Relaxed structures: amorphous P15Ge5Te47S33

A learned potential made each cell by melting and quenching, and DFT then relaxed it at 0 K.

A cell of the glass, with its volume free (Ge5P14S32Te46), relaxed in r2SCAN+rVV10:
97
Lattice="14.3749 0 0 0 14.3749 0 0 0 14.3749" pbc="T T T"
S 10 2.118 0.317
Te 5.87 11.643 0.255
Te 12.894 10.68 0.434
S 9.279 10.59 0.911
Te 4.249 1.262 0.998
Te 6.944 2.069 1.147
S 8.628 6.708 1.128
Ge 9.983 8.454 1.053
Te 14.316 0.126 1.353
Te 5.097 9.236 1.581
Te 13.855 6.387 1.661
Te 12.679 3.929 1.784
Te 2.701 5.594 1.832
Te 5.457 5.964 1.788
Te 0.18 10.159 2.542
Te 4.294 13.264 2.462
S 8.214 13.232 2.73
S 11.152 8.367 3.007
Ge 9.402 11.362 3.02
Te 6.667 3.937 3.162
Te 2.771 2.528 3.457
S 11.511 11.858 3.547
Te 0.556 12.902 3.591
S 9.682 2 4.052
Te 4.561 10.291 4.117
Te 14.324 7.231 4.249
S 8.309 9.875 4.336
P 9.688 8.284 4.526
Ge 8.552 0.082 4.57
Te 2.632 6.426 4.705
Te 2.878 0.116 4.773
S 8.803 6.599 4.766
S 12.519 0.633 5.167
S 6.551 0.851 5.211
S 12.169 3.857 5.206
Te 1.988 10.567 5.191
P 11.152 2.244 5.51
Ge 11.495 13.017 5.47
Te 1.636 3.953 5.769
S 11.068 8.91 6.005
S 9.441 13.341 6.285
Te 5.936 5.381 6.351
S 5.607 12.42 6.376
S 12.674 11.62 6.785
Te 5.938 8.083 6.974
P 6.431 14.273 7.107
S 10.226 2.29 7.435
Te 0.175 1.771 7.466
Te 1.74 8.89 7.661
P 9.994 8.514 7.839
Te 4.515 1.242 7.908
Te 1.256 13.661 7.984
Te 3.834 5.059 8.131
P 11.718 3.581 8.322
S 13.859 6.109 8.339
S 10.611 5.417 8.45
S 9.407 10.539 8.448
Te 5.601 10.986 8.359
P 13.449 12.446 8.569
S 12.268 14.118 9.023
S 11.656 8.483 9.146
Te 2.913 10.887 9.171
P 12.153 6.429 9.558
Te 6.756 7.952 9.634
Te 1.056 3.219 9.677
Te 1.108 7.05 9.98
Te 4.757 13.826 10.237
S 11.817 2.869 10.349
P 8.676 13.634 10.266
Te 5.443 5.562 10.357
P 9.524 10.346 10.6
Ge 10.978 13.428 10.764
S 7.181 2.195 11.081
S 11.35 11.259 11.203
S 8.106 11.79 11.193
P 10.149 3.596 11.458
Te 1.504 1.325 11.63
Te 4.306 1.739 11.71
Te 0.501 12.414 11.788
P 8.162 0.709 11.951
Te 3.636 7.573 12.224
P 10.063 6.766 12.33
Te 14.343 5.267 12.439
Te 4.239 11.74 12.438
S 11.617 0.273 12.56
Te 14.362 9.675 12.614
P 10.084 1.699 12.79
S 10.987 4.901 12.926
S 7.293 5.026 12.98
S 7.249 8.484 12.982
Te 2.688 5.104 13.138
P 8.103 6.751 13.42
S 11.163 8.128 13.484
S 7.456 14.138 13.533
Te 1.926 13.131 14.051
Te 14.311 2.867 14.152
Te 2.222 9.103 14.21

A cell of the glass, with its volume free (Ge5P16S34Te48), relaxed in r2SCAN+rVV10:
103
Lattice="14.7102 0 0 0 14.7102 0 0 0 14.7102" pbc="T T T"
Te 1.193 4.375 0.174
Ge 9.612 6.171 0.259
S 10.315 10.867 0.341
S 12.553 13.884 0.383
S 11.527 4.978 0.671
Te 4.906 8.447 0.817
Te 0.876 13.1 0.812
Ge 13.106 6.572 1.066
P 6.215 1.276 1.266
P 7.596 14.196 1.281
Te 2.278 1.848 1.367
S 12.028 8.506 1.443
S 10.46 1.468 1.717
Te 3.199 6.479 1.69
S 8.554 6.691 2.011
Te 2.857 11.775 2.035
P 11.203 14.19 2.031
Te 5.643 4.361 2.366
Te 13.643 11.655 2.633
S 7.213 2.456 2.69
S 6.619 11.291 2.687
P 6.652 13.397 3.16
S 4.745 14.11 3.225
P 11.683 2.151 3.331
S 12.622 0.198 3.472
Te 13.755 6.253 3.586
Te 3.468 3.349 3.775
Te 10.929 5.792 3.893
S 6.441 8.504 4.001
Te 1.113 10.645 3.96
Te 2.485 7.465 4.264
P 6.424 10.532 4.668
S 7.762 13.847 4.707
Te 0.561 2.043 4.9
Te 12.762 9.935 4.892
S 4.367 11.02 5.002
Te 9.92 2.25 5.164
Te 10.053 8.084 5.38
Te 11.124 12.083 5.625
Te 1.918 14.379 5.748
Te 4.587 0.136 5.847
P 6.029 7.459 5.825
Te 3.433 5.268 5.879
Te 11.361 4.286 6.349
S 6.549 3.048 6.397
Te 8.197 6.318 6.439
Te 1.142 3.75 6.919
S 2.203 8.761 6.899
Te 9.016 10.798 6.855
Ge 3.999 9.939 6.954
Te 12.073 0.323 7.184
Te 14.071 6.631 7.3
S 6.004 8.923 7.373
P 6.264 2.16 8.108
S 7.9 0.741 8.172
S 4.578 1.021 8.341
S 3.998 11.776 8.329
Te 13.822 13.087 8.293
Te 12.838 8.821 8.469
Te 12.869 2.556 8.602
Te 1.131 0.098 9.006
Te 1.505 6.604 9.132
S 9.766 10.423 9.158
Te 4.415 4.735 9.257
S 6.371 3.348 9.832
S 1.199 10.557 9.8
S 9.844 13.515 9.824
P 8.404 11.883 9.867
P 8.533 0.429 10.139
Te 7.792 7.098 10.072
P 3.221 11.16 10.147
Te 10.213 5.783 10.16
Te 2.623 2.91 10.526
S 4.112 9.269 10.492
Te 12.169 7.59 10.827
S 9.345 1.999 10.941
Te 0.662 4.802 11.043
Te 12.514 1.226 11.119
S 6.889 14.324 11.174
P 0.834 9.249 11.384
S 3.468 12.509 11.504
Te 0.515 0.682 11.728
S 8.448 11.167 11.904
Te 12.877 11.911 11.882
P 2.881 8.511 12.01
Te 6.635 7.412 12.57
Ge 7.977 13.166 12.799
Te 5.211 5.098 12.91
S 4.984 1.98 12.984
Te 12.031 3.321 13.008
S 9.845 14.189 13.406
S 8.812 4.61 13.506
S 10.093 7.827 13.478
Te 0.211 10.687 13.469
Ge 11.268 12.492 13.83
Te 3.478 0.405 14.043
P 6.914 2.024 13.956
Te 3.309 10.115 14.011
S 14.532 6.539 14.137
P 11.47 9.219 14.245
P 7.006 4.199 14.472
S 6.547 13.027 14.528
Te 13.968 2.334 14.676

A cell of the glass, with its volume free (Ge5P14S32Te46), relaxed in r2SCAN+rVV10:
97
Lattice="14.4732 0 0 0 14.4732 0 0 0 14.4732" pbc="T T T"
Te 8.052 14.186 0.146
Te 7.613 7.788 0.214
S 2.326 0.293 0.309
S 4.004 3.861 0.293
Te 10.346 8.537 0.531
Te 9.102 11.633 0.791
Te 11.113 4.494 0.959
Ge 4.104 7.824 1.094
P 2.525 12.934 1.224
Te 12.132 0.332 1.294
S 2.142 6.633 1.267
Te 4.499 1.178 1.446
Te 0.521 9.615 1.372
P 2.96 4.763 1.679
S 4.085 9.938 1.687
S 4.418 13.261 2.147
Te 11.975 12.252 2.395
S 1.39 3.644 2.484
Te 13.437 7.708 2.637
Te 7.236 0.267 2.747
Te 8.746 2.648 2.989
S 5.252 6.954 2.998
Te 9.364 7.737 3.101
Te 7.809 10.993 3.153
P 4.181 5.307 3.483
Te 11.031 5.506 3.502
Te 11.126 1.567 3.791
S 5.376 3.653 3.903
Te 14.167 12.873 4.126
Te 11.984 9.38 4.419
P 1.555 3.816 4.639
Te 4.043 11.754 4.79
S 2.725 5.596 4.942
Te 9.588 12.042 5.101
S 2.726 2.137 5.23
S 14.262 3.947 5.364
P 4.572 3.032 5.785
Te 14.032 10.628 5.76
Te 7.948 4.254 5.974
S 7.137 8.684 6.016
Te 6.438 0.714 6.201
Te 3.404 9.45 6.173
Te 12.166 0.036 6.385
Te 10.526 3.64 6.639
Te 4.081 13.826 6.649
S 9.943 7.348 6.794
Te 7.671 12.614 7.014
S 4.891 6.636 7.281
P 5.492 8.669 7.404
S 1.178 13.164 7.35
S 12.829 6.848 7.703
P 8.532 8.694 7.686
Ge 6.842 5.674 8.002
Te 10.387 1.232 8.208
P 14.021 13.941 8.153
S 2.183 3.531 8.328
Te 11.553 11.347 8.477
P 10.952 7.138 8.644
S 1.483 7.582 8.895
P 2.008 1.592 9.198
S 7.691 7.449 9.185
S 14.329 1.181 9.323
Te 2.908 10.937 9.276
P 7.232 2.659 9.462
S 5.882 4.264 9.464
Te 10.459 4.778 9.582
Ge 13.994 6.887 9.611
S 13.238 12.634 9.627
Te 9.48 12.788 9.704
S 6.453 13.887 10.204
P 5.581 1.31 10.268
Ge 1.807 4.346 10.391
S 4.154 9.2 10.427
S 14.116 4.912 10.625
Ge 2.588 7.66 10.848
S 12.907 8.293 11.008
S 2.125 2.292 11.229
S 3.371 5.628 11.33
Te 2.688 12.802 11.419
P 7.84 2.715 11.628
P 0.061 9.524 11.686
S 9.375 1.511 11.856
Te 9.962 9.536 11.904
Te 10.301 5.638 12.248
S 5.965 1.988 12.301
Te 10.753 12.299 12.267
Te 5.313 12.812 12.278
Te 7.319 9.35 12.398
S 1.305 8.107 12.638
Te 12.411 2.287 12.683
Te 7.686 4.953 12.772
Te 13.348 14.202 13.054
S 5.013 7.311 13.706
Te 0.227 3.433 13.823
Te 13.455 10.604 13.801
Te 3.396 11.074 13.889
Te 13.417 5.776 14.467

A cell of the glass, with its volume free (Ge5P16S34Te48), relaxed in r2SCAN+rVV10:
103
Lattice="14.7096 0 0 0 14.7096 0 0 0 14.7096" pbc="T T T"
P 2.632 6.874 0.172
Te 6.909 0.093 0.655
Te 12.282 5.395 0.692
Te 0.599 0.492 0.971
Te 7.945 10.527 1.016
Te 13.475 11.477 1.046
Te 11.712 14.146 1.074
Te 7.528 4.031 1.39
Te 3.129 1.742 1.818
Te 10.616 1.923 1.825
S 3.226 6.218 2.222
Te 14.396 8.756 2.33
Te 8.501 8.111 2.434
P 1.607 4.853 2.498
Te 3.663 9.642 2.738
Te 0.599 12.899 2.709
Te 11.322 8.596 2.834
Te 8.545 12.553 2.764
Te 5.522 3.53 3.151
S 14.315 2.678 3.443
Te 14.221 6.126 3.367
Te 9.539 5.225 3.508
Te 4.116 12.269 3.502
Te 6.218 0.869 3.945
Te 11.751 11.272 4.018
Te 9.936 0.752 4.218
S 2.321 4.334 4.534
Te 6.433 8.056 4.557
P 1.068 2.66 4.742
Te 14.474 10.434 4.727
S 2.21 0.881 4.793
Te 6.552 12.108 4.779
Te 2.316 8.589 4.932
Te 12.402 14.426 5.175
Te 8.74 4.246 5.966
S 11.947 6.705 6.079
S 5.693 1.682 6.236
S 0.505 2.726 6.748
Te 8.08 7.698 6.726
Te 4.359 8.156 6.794
Te 11.275 10.638 6.87
P 4.669 0.008 6.95
Ge 1.494 0.727 6.977
S 9.306 13.505 6.98
P 13.544 5.718 7.08
Te 8.599 10.341 7.339
P 8.743 0.86 7.351
Ge 10.639 5.385 7.355
S 0.189 13.776 7.411
Te 2.411 12.088 7.526
P 11.344 13.927 7.478
Te 5.008 10.645 7.747
S 12.41 4.122 7.915
S 10.683 1.248 8.058
Te 0.722 10.074 8.178
S 3.308 0.925 8.306
S 1.93 5.35 8.325
S 6.075 13.707 8.26
S 5.686 5.106 8.498
S 13.781 7.178 8.69
S 10.109 6.785 9.085
P 7.492 0.311 9.231
P 1.007 6.899 9.51
S 9.21 3.654 9.615
S 6.073 1.779 9.736
Ge 7.007 3.807 9.778
S 0.646 2.423 9.873
P 1.637 4.074 10.001
P 4.644 5.482 10.34
S 3.548 3.632 10.712
P 9.656 5.511 10.725
P 0.873 10.102 10.726
S 8.409 14.194 10.704
S 1.029 12.205 10.873
Te 12.054 1.426 10.969
S 5.917 8.458 11.009
S 2.911 9.436 10.983
S 0.764 5.549 11.177
S 11.667 5.185 11.343
Te 11.342 9.817 11.449
P 7.99 8.23 11.493
Te 8.739 10.643 11.461
S 6.297 4.908 11.596
Te 12.032 13.473 11.571
Te 4.981 12.832 11.915
Ge 3.565 10.798 12.641
P 0.376 12.339 12.932
Te 1.28 0.025 13.012
Te 13.239 2.567 13.193
P 11.365 4.231 13.245
Ge 5.527 7.997 13.19
S 9.509 3.612 13.436
S 7.717 7.64 13.543
Te 10.215 13.323 13.632
S 4.353 6.177 13.697
Te 6.238 2.403 13.841
S 1.811 11.167 14.003
Te 3.471 2.962 14.138
Te 13.529 7.504 14.134
Te 11.406 9.402 14.299
S 4.803 9.791 14.25
S 1.222 5.47 14.475
Te 4.666 13.42 14.638

A cell of the glass, with its volume free (Ge5P14S32Te46), relaxed in r2SCAN+rVV10:
97
Lattice="14.4033 0 0 0 14.4033 0 0 0 14.4033" pbc="T T T"
S 1.606 0.264 0.038
S 1.695 4.861 0.197
S 14.258 11.426 0.333
Te 8.833 9.746 0.567
S 3.597 11.756 0.769
S 12.266 14.242 0.847
S 7.6 6.163 0.953
Ge 0.003 13.524 1.111
S 11.938 4.728 1.187
Te 8.485 13.879 1.442
S 5.138 1.219 2.036
P 1.424 4.227 2.012
P 4.836 4.311 1.959
S 4.439 6.464 2.03
Te 6.134 9.446 2.08
S 0.03 2.699 2.383
Te 9.34 1.822 2.623
P 6.514 6.933 2.573
P 12.938 4.244 2.775
P 3.22 1.343 2.943
S 0.114 7.495 2.9
Te 6.145 13.454 2.911
Te 9.72 7.161 3.101
P 3.16 3.608 3.244
Te 9.966 11.324 3.187
S 0.213 13.568 3.288
P 0.264 5.612 3.403
S 6.218 4.139 3.539
Te 1.508 11.293 3.62
Te 7.38 10.71 4.264
S 11.861 3.742 4.383
Te 2.831 8.67 4.501
Te 11.214 9.095 4.499
S 3.408 1.074 5.067
Te 9.274 5.339 5.109
S 0.95 5.089 5.2
Te 9.402 1.229 5.296
Te 3.856 12.983 5.336
Te 5.013 5.033 5.541
Te 0.396 10.106 5.879
Te 13.258 1.766 6.008
Te 4.685 9.847 6.102
Te 11.741 12.234 6.232
Te 6.846 1.727 6.296
Te 7.228 6.515 6.507
Te 8.95 12.609 6.758
Te 5.974 13.681 7.211
Te 12.637 6.676 7.445
Te 10.148 8.26 7.437
Te 0.405 0.008 7.491
Te 13.921 3.973 7.639
Te 1.597 6.81 7.878
Te 1.956 11.012 7.964
Te 8.271 10.375 8.298
Te 3.427 3.164 8.367
Te 12.786 12.904 8.702
Te 4.049 5.816 8.77
Te 8.895 3.248 9.034
Te 10.553 1.052 9.171
Te 14.202 10.107 9.527
S 4.179 8.927 9.72
S 5.632 1.48 10.171
Te 13.208 3.013 10.187
Te 9.584 7.676 10.259
S 4.802 12.464 10.274
Te 1.082 7.694 10.471
Te 12.619 7.074 10.611
Ge 2.454 2.932 10.797
Te 10.141 10.349 10.773
S 8.046 13.202 10.829
S 9.825 4.366 11.001
S 0.696 4.265 11.141
S 6.626 5.089 11.052
S 1.998 0.743 11.202
Ge 6.041 14.063 11.344
P 9.358 0.389 11.402
P 4.924 9.345 11.491
S 6.883 9.837 11.546
Ge 5.749 3.129 11.721
P 4.165 11.413 11.925
S 2.15 11.719 11.94
S 13.636 14 12.142
P 8.252 4.643 12.376
S 3.762 3.57 12.544
S 10.569 13.371 12.474
P 0.61 1.135 12.74
S 11.464 2.156 12.984
S 7.417 2.795 13.149
P 11.997 0.322 13.235
Te 7.619 7.833 13.309
Te 11.339 9.89 13.415
S 5.217 14.169 13.412
Te 12.166 7.257 13.455
Te 4.498 7.941 13.61
P 5.222 12.056 13.851
Te 1.663 8.273 14.019
Ge 1.854 10.805 14.02

A cell of the glass, with its volume free (Ge5P16S34Te48), relaxed in r2SCAN+rVV10:
103
Lattice="14.6954 0 0 0 14.6954 0 0 0 14.6954" pbc="T T T"
S 1.95 3.263 0.024
Te 5.76 8.985 0.133
P 12.881 14.407 0.232
S 12.248 4.774 0.277
S 13.361 9.095 0.358
P 0.491 4.669 0.482
P 0.364 10.391 0.544
Ge 10.592 11.767 0.86
Te 5.679 2.503 1.314
S 1.041 6.363 1.316
P 7.896 4.044 1.376
S 9.19 13.433 1.402
P 13.499 3.505 1.477
Te 5.368 13.262 1.46
P 10.412 0.521 1.645
S 7.512 5.985 1.666
S 1.787 9.423 1.837
Te 2.732 12.94 2.128
S 14.473 11.681 2.171
S 12.313 14.477 2.295
Ge 12.48 9.176 2.399
S 11.164 7.394 2.489
S 11.219 10.988 2.87
Te 1.667 0.557 3.233
Te 4.118 6.368 3.214
S 8.133 9.417 3.188
Te 7.064 0.985 3.322
S 13.152 4.517 3.271
S 5.139 10.103 3.478
P 0.806 10.349 3.516
P 6.313 8.38 3.611
Te 8.61 3.324 3.829
Te 2.638 4.092 3.773
Ge 9.775 8.189 4.034
S 13.96 8.996 4.075
Te 5.635 4.195 4.253
Te 13.946 2.949 5.059
S 5.226 12.902 5.214
Te 9.247 13.329 5.233
S 9.257 6.375 5.273
P 5.976 11.101 5.289
Te 14.071 13.101 5.395
Te 11.102 0.682 5.636
Te 2.519 8.12 5.732
S 10.729 9.376 5.695
Te 2.867 0.7 5.823
S 6.289 7.989 5.771
Te 1.134 4.792 5.997
Te 2.244 12.128 6.135
P 4.722 9.285 6.314
S 12.833 6.61 6.491
Te 9.351 2.626 6.736
Ge 10.714 7.373 6.659
Te 0.444 0.855 7.363
Te 1.126 9.86 7.444
Te 6.765 1.077 7.466
Te 12.747 12.2 7.587
Te 8.37 13.54 7.875
Te 7.192 4.882 8.126
Te 4.568 3.856 8.337
S 8.141 9.811 8.274
P 6.321 10.902 8.324
S 4.857 9.192 8.379
P 13.223 6.066 8.477
Te 12.148 0.029 8.656
S 10.001 7.096 8.75
Te 3.264 12.479 8.737
Te 4.266 0.322 8.78
S 12.386 4.228 8.77
S 0.393 6.41 8.94
Te 1.213 2.822 9.17
S 12.519 9.269 9.462
P 11.885 7.445 9.629
P 8.226 9.96 10.436
S 6.526 11.265 10.43
Te 10.274 11.57 10.606
Te 7.641 0.243 10.661
Te 8.104 4.537 10.719
Te 3.613 6.437 10.729
P 0.298 13.819 10.665
Te 9.749 2.312 10.859
Te 6.188 7.56 11.02
S 12.959 14.215 11.019
Ge 11.89 4.275 11.071
Te 1.659 1.115 11.372
Te 4.332 3.846 11.401
S 11.767 6.651 11.495
Te 1.098 9.154 11.554
S 13.919 3.793 12.144
Te 2.84 11.187 12.265
Te 9.263 13.405 12.328
Te 0.985 13.059 13.003
Te 2.209 7.11 13.137
Te 6.869 1.453 13.633
P 13.795 5.34 13.555
Te 4.791 14.283 13.625
Te 6.775 6.69 13.652
Te 7.454 10.919 13.708
Te 3.996 4.66 14.233
S 12.357 12.435 14.301
S 11.23 0.971 14.424
S 8.902 3.599 14.428
S 9.646 10.116 14.365
